Relaxed structures: amorphous Si71Ba19P10 oxide

A learned potential made each cell by melting and quenching, and DFT then relaxed it at 0 K.

A cell of the glass, with its volume free (Ba7O67P4Si25), relaxed in r2SCAN+rVV10:
103
Lattice="11.4179 0 0 0 11.4179 0 0 0 11.4179" pbc="T T T"
Si 11.378 4.644 0.03
O 0.802 3.26 0.343
O 2.924 10.055 0.415
O 0.3 9.904 0.535
O 1.611 0.876 0.735
O 7.48 8.904 0.848
O 9.531 1.071 0.922
Ba 9.936 8.157 0.856
Ba 6.259 2.572 0.999
O 3.202 6.576 0.973
Si 1.546 10.662 1.094
O 10.373 5.118 1.182
O 8.314 3.505 1.758
O 4.373 4.356 1.832
O 5.616 6.823 1.913
Si 4.241 5.92 2.05
O 8.267 6.234 2.015
Si 9.068 4.811 2.157
Si 9.7 1.071 2.518
Ba 5.684 9.843 2.613
O 1.89 10.729 2.707
Si 6.955 6.737 2.881
O 10.443 11.086 2.872
Ba 2.685 2.655 2.957
O 8.202 0.907 3.107
O 10.603 2.275 3.139
O 5.288 1.852 3.362
O 3.516 6.384 3.45
O 0.903 4.373 3.527
O 9.729 4.738 3.674
O 6.586 5.38 3.727
O 7.216 8.021 3.739
Si 10.96 3.676 3.928
O 10.181 8.657 4.004
O 2.004 8.549 4.138
Si 1.804 10.184 4.237
Si 10.329 10.211 4.252
Si 3.378 7.661 4.434
Si 7.831 0.42 4.643
O 4.596 8.621 4.605
O 6.641 10.802 4.678
Si 5.713 2.145 4.876
O 0.387 10.438 5.002
O 2.946 10.997 5.035
O 1.446 1.929 5.145
Ba 0.08 6.74 5.188
O 9.205 11.037 5.171
O 7.269 1.807 5.309
O 5.429 3.705 5.335
Si 6.312 5.034 5.251
O 10.969 3.475 5.606
O 4.681 1.402 5.894
O 7.757 4.849 5.949
O 2.966 6.878 5.859
O 5.564 6.28 6.021
P 0.518 2.378 6.233
Si 3.68 0.263 6.292
Ba 7.056 8.937 6.268
Si 4.229 6.68 6.833
O 11.132 1.373 6.978
O 9.513 6.356 7.145
O 4.519 10.46 7.057
O 1.425 3.141 7.344
O 2.281 9.333 7.348
Si 8.363 5.23 7.364
O 2.729 0.848 7.493
O 4.527 8.099 7.664
O 9.294 8.79 7.701
O 0.074 7.658 7.759
P 3.67 9.41 7.825
O 3.932 5.605 7.944
Ba 11.307 10.478 7.932
O 8.921 3.933 8.132
O 7.302 11.286 8.139
Si 2.487 2.263 8.249
P 10.039 7.543 8.18
O 7.187 5.914 8.265
O 3.834 3.11 8.534
Si 4.079 4.577 9.151
O 3.783 9.848 9.308
O 9.741 7.154 9.6
P 7.344 10.966 9.581
O 1.973 1.936 9.739
Si 9.094 3.769 9.726
O 7.019 9.405 9.693
Si 6.844 5.61 9.819
O 5.524 4.647 9.872
O 10.59 4.22 10.102
O 8.935 11.042 10.081
O 8.757 2.26 10.162
O 2.967 5.021 10.224
O 11.103 1.113 10.313
O 2.664 7.769 10.28
O 8.001 4.704 10.487
O 6.586 0.311 10.634
O 6.622 6.972 10.576
Si 3.552 9.063 10.741
Si 9.543 0.98 10.753
Si 0.987 1.82 10.993
Si 2.433 6.328 11.021
Si 6.598 8.525 11.021
O 0.87 5.973 11.246
O 5.012 8.785 11.326

A cell of the glass, with its volume free (Ba6O66P4Si25), relaxed in r2SCAN+rVV10:
101
Lattice="11.3348 0 0 0 11.3348 0 0 0 11.3348" pbc="T T T"
O 1.031 1.034 0.147
O 10.679 8.622 0.069
Si 6.251 10.473 0.19
O 3.104 5.559 0.402
Si 3.687 7.014 0.585
O 5.321 7.21 0.629
O 6.731 3.149 0.709
O 0.03 3.464 0.695
O 6.161 0.634 0.777
Si 5.514 2.112 0.8
Si 6.681 6.387 0.931
O 8.105 7.193 1.157
Si 0.682 2.05 1.269
Si 11.021 9.144 1.549
O 6.444 9.57 1.576
O 1.294 9.334 1.823
O 10.266 10.529 1.84
O 2.01 2.733 1.948
O 4.558 2.327 2.072
O 3.063 7.457 2.086
O 4.093 9.834 2.25
O 11.038 1.608 2.505
O 6.458 5.776 2.474
Si 9.102 6.961 2.47
O 10.422 7.958 2.504
Si 2.707 8.967 2.514
Ba 1.003 5.529 2.604
O 9.641 5.483 2.637
Ba 8.507 3.102 2.716
P 5.54 9.576 2.843
Si 3.239 2.459 2.963
Si 10.386 0.223 3.113
O 5.551 8.098 3.4
Si 6.592 6.842 3.695
O 8.106 7.474 3.721
O 9.018 0.599 3.797
O 2.959 1.135 3.885
O 5.959 10.515 3.889
O 3.135 3.745 3.961
O 6.331 2.594 4.137
O 2.611 9.185 4.13
O 0.116 10.82 4.118
O 2.004 6.863 4.799
O 0.754 4.545 4.993
O 6.32 6.09 5.088
Si 2.177 3.945 5.306
P 2.146 8.234 5.291
Si 2.656 1.144 5.486
P 6.789 2.615 5.543
Ba 8.125 10.262 5.594
O 8.215 3.037 5.746
Si 0.428 10.512 5.687
O 0.821 8.881 5.797
O 1.743 2.43 5.873
O 1.883 11.192 6.038
O 6.598 1.165 6.239
O 4.017 1.426 6.292
O 5.85 3.504 6.433
O 3.272 4.507 6.364
O 3.204 8.427 6.399
O 5.855 8.135 6.515
Si 6.33 6.601 6.637
O 4.946 10.422 6.72
O 10.598 10.937 6.65
Ba 10.519 3.334 6.846
Si 5.225 0.624 6.981
Si 4.583 8.917 7.143
Si 4.636 4.308 7.151
O 7.79 6.58 7.297
O 5.268 5.751 7.502
O 10.179 5.794 7.897
O 7.53 10.327 8.13
O 1.446 5.337 8.402
O 5.266 0.987 8.544
O 4.361 3.477 8.533
Si 8.696 6.083 8.553
O 4.461 8.614 8.692
Si 0.152 6.037 8.915
Ba 0.38 0.188 9.225
O 8.21 4.706 9.158
O 0.082 7.665 9.159
Si 5.285 2.381 9.337
O 9.652 9.707 9.328
P 8.361 10.684 9.319
O 11.038 2.929 9.412
O 2.582 10.359 9.417
O 8.934 0.707 9.455
O 6.764 2.886 9.556
O 8.87 7.272 9.665
Si 10.125 8.272 9.931
Si 3.685 9.38 9.938
Ba 2.312 3.8 10.233
O 10.962 5.368 10.375
Si 10.505 3.794 10.643
Si 7.517 3.951 10.568
O 7.604 10.229 10.656
O 4.553 2.246 10.787
O 4.926 10.097 10.751
O 3.155 8.175 10.92
O 6.824 5.359 11.067
O 8.995 3.588 11.216

A cell of the glass, with its volume free (Ba7O64P2Si26), relaxed in r2SCAN+rVV10:
99
Lattice="11.4806 0 0 0 11.4806 0 0 0 11.4806" pbc="T T T"
O 2.526 4.394 0.034
O 0.027 4.082 0.098
O 9.555 0.567 0.283
Si 3.586 3.139 0.265
O 1.011 6.372 0.296
O 7.091 11.102 0.437
Si 2.025 7.689 0.493
Si 6.126 4.577 0.585
P 1.136 4.867 0.717
O 5.097 5.898 0.718
O 3.877 11.263 1.028
Si 8.505 11.319 1.286
O 3.62 2.867 1.84
O 9.11 9.95 1.821
Ba 9.186 4.951 1.918
O 8.953 7.299 1.918
O 2.674 7.749 1.942
O 6.711 4.211 1.981
Ba 4.93 9.313 2.071
O 1.253 4.778 2.221
O 8.336 0.881 2.542
Si 8.69 8.608 2.739
O 2.008 1.027 2.941
Si 3.239 2.098 3.211
O 10.874 1.414 3.311
O 7.202 8.901 3.29
Ba 3.474 5.601 3.532
O 4.596 1.222 3.603
Si 0.727 0.58 3.799
Si 9.331 1.068 3.811
O 0.311 10.493 3.802
O 9.734 8.728 4.093
O 2.876 3.21 4.277
O 9.419 5.368 4.44
O 4.719 10.35 4.489
O 8.899 2.296 4.736
Ba 0.327 3.929 4.748
Si 10.524 9.974 4.718
O 9.408 11.2 4.714
P 4.809 0.321 4.861
O 1.006 1.048 5.347
O 6.038 0.682 5.647
O 1.891 5.667 5.684
O 3.62 0.772 5.794
Si 8.643 5.565 5.794
Ba 7.169 9.619 5.762
O 7.267 6.518 5.982
Si 9.011 2.792 6.298
O 8.065 4.116 6.338
O 11.002 9.846 6.257
Si 2.119 0.529 6.441
O 2.046 10.395 6.513
O 1.117 7.944 6.715
O 10.491 3.082 6.809
O 9.61 6.226 6.929
Si 1.589 6.447 7.031
O 5.068 5.513 7.059
Si 0.86 9.463 7.099
O 8.298 1.669 7.269
Si 6.441 6.319 7.379
O 8.639 9.502 7.708
O 2.143 1.326 7.791
Ba 4.816 2.016 7.894
O 0.428 5.726 8.006
O 2.875 6.586 8.01
O 6.137 7.808 8.024
Si 3.908 5.372 8.245
O 3.266 3.931 8.306
Si 10.404 6.3 8.314
O 7.258 5.493 8.489
O 0.846 9.733 8.698
O 10.494 7.825 8.817
Si 8.594 1.726 8.852
Ba 0.765 3.076 9.01
Si 9.283 8.909 9.005
O 10.065 1.172 9.292
O 8.352 3.22 9.383
O 9.679 5.397 9.478
Si 6.618 8.422 9.479
O 6.354 10.013 9.504
O 7.485 0.832 9.569
Si 8.165 4.805 9.612
O 4.742 5.713 9.6
O 8.136 8.038 9.823
O 9.748 10.064 10.061
O 2.851 10.786 10.076
Si 1.365 10.151 10.177
O 5.099 0.596 10.299
Si 10.316 0.022 10.448
Si 6.533 11.338 10.398
O 5.722 7.891 10.712
O 0.427 11.407 10.667
O 3.01 1.862 10.917
Si 4.642 6.7 10.855
O 3.219 7.398 10.901
O 7.393 4.957 11.034
Si 3.653 0.323 11.066
O 5.104 3.503 11.291
O 1.266 8.969 11.288

A cell of the glass, with its volume free (Ba7O65P4Si24), relaxed in r2SCAN+rVV10:
100
Lattice="11.4256 0 0 0 11.4256 0 0 0 11.4256" pbc="T T T"
O 5.044 4.33 0.085
Si 1.207 2.057 0.343
Si 8.653 5.652 0.29
O 8.534 7.235 0.409
Si 6.427 3.703 0.487
Si 0.115 5.023 0.508
O 0.846 3.608 0.601
Si 8.04 8.711 0.789
O 4.85 0.496 0.878
O 7.491 4.846 1.109
O 10.01 5.154 1.057
Si 1.335 9.96 1.213
Si 3.131 0.908 1.284
O 2.768 10.715 1.33
O 1.077 5.943 1.415
O 1.819 8.415 1.456
O 6.587 8.565 1.523
O 6.3 2.634 1.701
O 9.105 9.453 1.684
O 1.433 1.311 1.764
O 9.248 0.923 1.886
Si 5.404 1.359 2.149
Si 1.004 7.309 2.279
O 0.152 10.224 2.291
Ba 3.661 4.643 2.372
O 5.051 6.798 2.401
O 10.868 7.719 2.499
O 3.834 1.769 2.559
Si 10.337 9.261 2.697
P 5.988 7.86 2.845
O 10.37 2.971 3.014
P 9.568 1.696 3.088
O 6.184 0.547 3.298
O 5.201 9.105 3.4
Ba 8.761 4.883 3.667
O 1.696 7.033 3.696
O 7.136 7.446 3.731
O 8.212 2.136 3.876
O 10.281 0.829 4.222
O 9.817 9.472 4.201
O 1.869 4.477 4.253
O 5.018 3.419 4.378
O 2.884 10.108 4.412
Si 7.242 0.923 4.476
Ba 1.084 2.144 4.825
Si 1.372 5.865 4.808
Si 4.35 9.482 4.774
O 8.171 11.161 4.988
Si 10.013 10.849 5.104
O 11.184 5.923 5.155
O 0.31 10.697 5.231
O 4.115 7.987 5.452
O 6.387 1.696 5.668
P 5.712 3.145 5.661
O 6.971 4.133 5.698
Si 1.828 10.431 5.686
O 5.254 10.305 5.79
O 10.677 3.514 6.139
O 2.15 6.354 6.148
Ba 7.304 8.632 6.241
O 2.371 0.323 6.405
Si 10.548 5.048 6.415
O 8.965 5.586 6.376
Si 2.909 7.732 6.508
O 1.93 9.022 6.541
O 9.746 10.6 6.73
O 4.951 3.203 6.961
Si 7.544 5.039 6.976
O 6.561 6.19 7.386
Ba 4.448 0.401 7.755
O 11.174 5.612 7.811
O 3.531 7.513 7.988
O 10.795 1.145 8.149
O 7.734 3.888 8.13
Si 10.319 11.015 8.18
O 0.151 10.149 8.636
O 8.265 8.604 8.665
O 0.719 3.396 8.893
O 6.543 10.459 8.929
Si 0.654 5.027 8.995
Ba 4.879 4.995 9.022
O 2.165 5.612 9.041
O 9.045 10.912 9.248
Si 11.072 2.231 9.297
P 7.866 9.862 9.35
Si 2.708 7.165 9.378
O 2.826 10.353 9.443
Si 8.306 3.723 9.621
O 1.417 8.103 9.572
Si 1.361 9.752 9.646
O 9.674 2.926 9.692
O 8.554 5.24 10.169
O 11.416 5.482 10.403
O 3.82 7.105 10.493
O 0.21 1.498 10.629
O 7.176 3.068 10.584
O 7.677 9.61 10.917
Ba 4.662 9.467 11.132
O 0.765 10.098 11.144
O 2.787 1.81 11.323

A cell of the glass, with its volume free (Ba6O66P4Si25), relaxed in r2SCAN+rVV10:
101
Lattice="11.3543 0 0 0 11.3543 0 0 0 11.3543" pbc="T T T"
O 0.846 7.877 0.005
Si 10.631 7.802 0.08
O 0.282 11.298 0.146
Si 9.706 3.624 0.521
O 8.318 2.786 0.782
O 2.172 2.189 0.909
O 10.926 2.546 0.88
Si 10.999 0.964 1.233
Si 5.49 0.04 1.269
O 9.456 0.449 1.342
O 4.22 3.763 1.292
O 7.544 9.489 1.304
O 9.858 4.887 1.444
O 5.861 7.641 1.463
Ba 3.118 7.86 1.485
O 9.948 7.6 1.578
O 6.832 0.813 1.661
O 4.326 1.051 1.739
Si 8.262 1.471 1.73
Si 3.495 2.414 1.866
P 6.449 8.882 2.147
O 5.268 10.017 2.142
O 10.95 9.585 2.629
O 0.386 0.721 2.674
P 10.653 8.059 2.921
Ba 7.896 6.051 2.986
O 0.598 7.324 3.019
Ba 0.539 4.654 3.05
O 8.642 1.901 3.253
O 3.081 2.656 3.421
O 6.856 8.59 3.572
Si 0.021 10.805 3.619
O 2.664 5.899 3.961
O 9.665 7.911 4.031
O 4 8.071 3.956
O 9.523 4.641 4.223
O 5.442 2.007 4.525
O 1.291 10.276 4.459
O 10.051 11.219 4.491
Si 9.15 1.227 4.628
P 3.244 7.053 4.721
Si 3.845 2.321 4.843
O 7.752 0.727 5.342
O 10.063 2.314 5.395
O 2.107 7.827 5.539
O 3.271 1.043 5.591
Si 9.706 3.926 5.607
Si 6.224 1.211 5.722
O 3.758 3.705 5.726
Ba 7.877 9.267 5.831
Si 1.774 9.416 5.753
O 4.145 6.41 5.88
O 11.007 4.691 6.282
O 5.399 11.292 6.26
O 7.632 6.533 6.383
O 8.397 3.832 6.553
Si 3.723 5.014 6.64
O 2.962 10.082 6.58
O 0.443 9.316 6.706
O 6.326 2.281 6.922
Si 3.874 0.056 7.01
O 2.2 5.374 7.171
O 0.689 0.543 7.348
O 1.212 3.045 7.372
Si 0.796 4.573 7.407
O 9.707 10.803 7.397
Si 7.624 2.915 7.631
Si 11.276 10.524 7.643
P 8.009 6.679 7.813
O 4.695 4.925 7.929
O 3.138 1.265 7.951
Si 1.595 1.662 8.07
O 8.628 1.786 8.158
O 8.483 8.048 8.195
O 9.064 5.62 8.293
Si 8.685 0.197 8.499
O 4.446 10.689 8.489
O 7.362 10.729 8.476
O 7.006 3.801 8.823
O 0.233 5.25 8.791
O 6.741 6.382 8.778
Si 5.914 4.957 8.998
Ba 2.199 7.519 9.246
O 0.27 10.043 9.166
Si 10.116 5.375 9.511
O 1.218 1.894 9.65
O 9.564 0.18 9.884
Si 4.134 10.632 10.066
Ba 7.027 8.909 10.237
O 3.45 3.141 10.253
O 9.787 4.007 10.282
Si 10.693 10.524 10.43
O 5.364 4.925 10.5
O 10.008 6.658 10.461
O 3.763 9.122 10.483
O 3.071 0.392 10.584
Si 2.487 1.883 10.666
O 9.929 9.199 10.947
O 5.456 11.058 11.027
Si 3.927 4.448 11.154
O 2.957 5.703 11.179

A cell of the glass, with its volume free (Ba7O67P4Si25), relaxed in r2SCAN+rVV10:
103
Lattice="11.4262 0 0 0 11.4262 0 0 0 11.4262" pbc="T T T"
Si 4.153 1.004 0.139
O 7.331 10.222 0.207
O 7.471 6.206 0.427
Ba 7.256 3.386 0.524
Si 10.778 6.586 0.514
O 0.8 10.508 0.456
Si 0.192 3.422 0.748
O 11.129 5.065 0.748
O 0.509 7.748 0.665
O 0.819 1.789 0.815
O 4.648 6.003 0.796
O 4.041 9.1 0.847
Si 0.433 0.358 1.357
O 3.694 0.364 1.535
O 10.112 2.977 1.535
O 1.67 3.919 1.46
O 9.624 7.086 1.562
O 10.183 0.467 1.658
Si 8.106 6.633 1.901
Si 4.038 10.181 1.975
P 9.832 1.771 2.481
O 8.275 1.702 2.616
O 8.113 5.143 2.593
Ba 7.813 10.127 2.645
O 7.251 7.707 2.651
O 1.025 0.099 2.81
P 2.325 3.994 2.867
O 5.322 10.332 2.941
O 6.434 3.182 3.129
O 2.99 5.312 3.143
Ba 4.604 7.339 3.058
O 2.843 9.786 3.14
O 3.166 2.813 3.24
O 0.27 9.064 3.547
Si 1.392 10.255 3.75
O 10.522 1.86 3.768
O 1.033 3.956 3.817
Si 7.173 4.556 3.808
Si 7.437 2.171 4.16
O 11.405 6.429 4.191
O 6.15 5.581 4.395
Ba 3.789 0.615 4.51
Si 0.096 7.97 4.727
O 8.114 3.558 4.754
O 8.204 0.804 4.948
Si 0.554 5.073 4.878
O 6.088 1.713 5.159
O 1.476 10.867 5.212
O 1.453 8.044 5.612
O 10.227 8.368 5.609
Ba 4.359 4.241 5.673
O 10.832 4.249 5.68
Si 6.911 0.465 5.937
O 1.748 5.474 5.939
O 3.908 6.981 5.911
O 6.242 10.479 5.902
Ba 11.367 1.347 6.086
O 2.657 2.149 6.388
Si 2.385 6.955 6.353
O 8.14 7.221 6.845
Si 9.65 7.608 6.945
Ba 5.939 8.138 7.038
Si 10.409 4.739 7.178
O 10.654 6.326 7.217
O 6.158 4.638 7.403
O 7.154 0.973 7.485
O 8.901 4.348 7.471
O 3.573 0.174 7.883
Si 2.897 1.68 7.878
O 2.229 7.188 7.967
O 9.533 1.509 8.109
O 0.039 3.938 8.098
Si 7.466 4.387 8.198
O 9.99 8.554 8.247
P 8.131 1.498 8.564
O 1.452 1.812 8.715
O 3.966 2.645 8.692
O 3.718 9.175 8.87
O 7.529 2.877 9.016
Si 4.122 10.729 9.155
Si 0.789 3.213 9.311
Si 2.598 8.06 9.26
O 5.735 10.665 9.369
O 7.615 5.316 9.548
O 7.911 0.638 9.835
O 2.088 4.071 9.83
Si 9.637 8.183 9.77
O 8.01 8.005 9.859
O 1.363 8.842 9.899
Si 3.584 3.508 10.01
O 4.545 4.83 10.061
O 5.653 7.006 10.083
Si 7.259 6.67 10.334
O 3.21 6.957 10.326
O 3.469 0.093 10.405
O 10.216 6.771 10.384
O 11.232 3.179 10.563
Si 6.702 11.194 10.607
O 10.305 9.324 10.703
P 4.479 6.232 10.787
Si 0.426 9.109 11.196
O 5.793 0.976 11.343
O 3.828 2.593 11.333
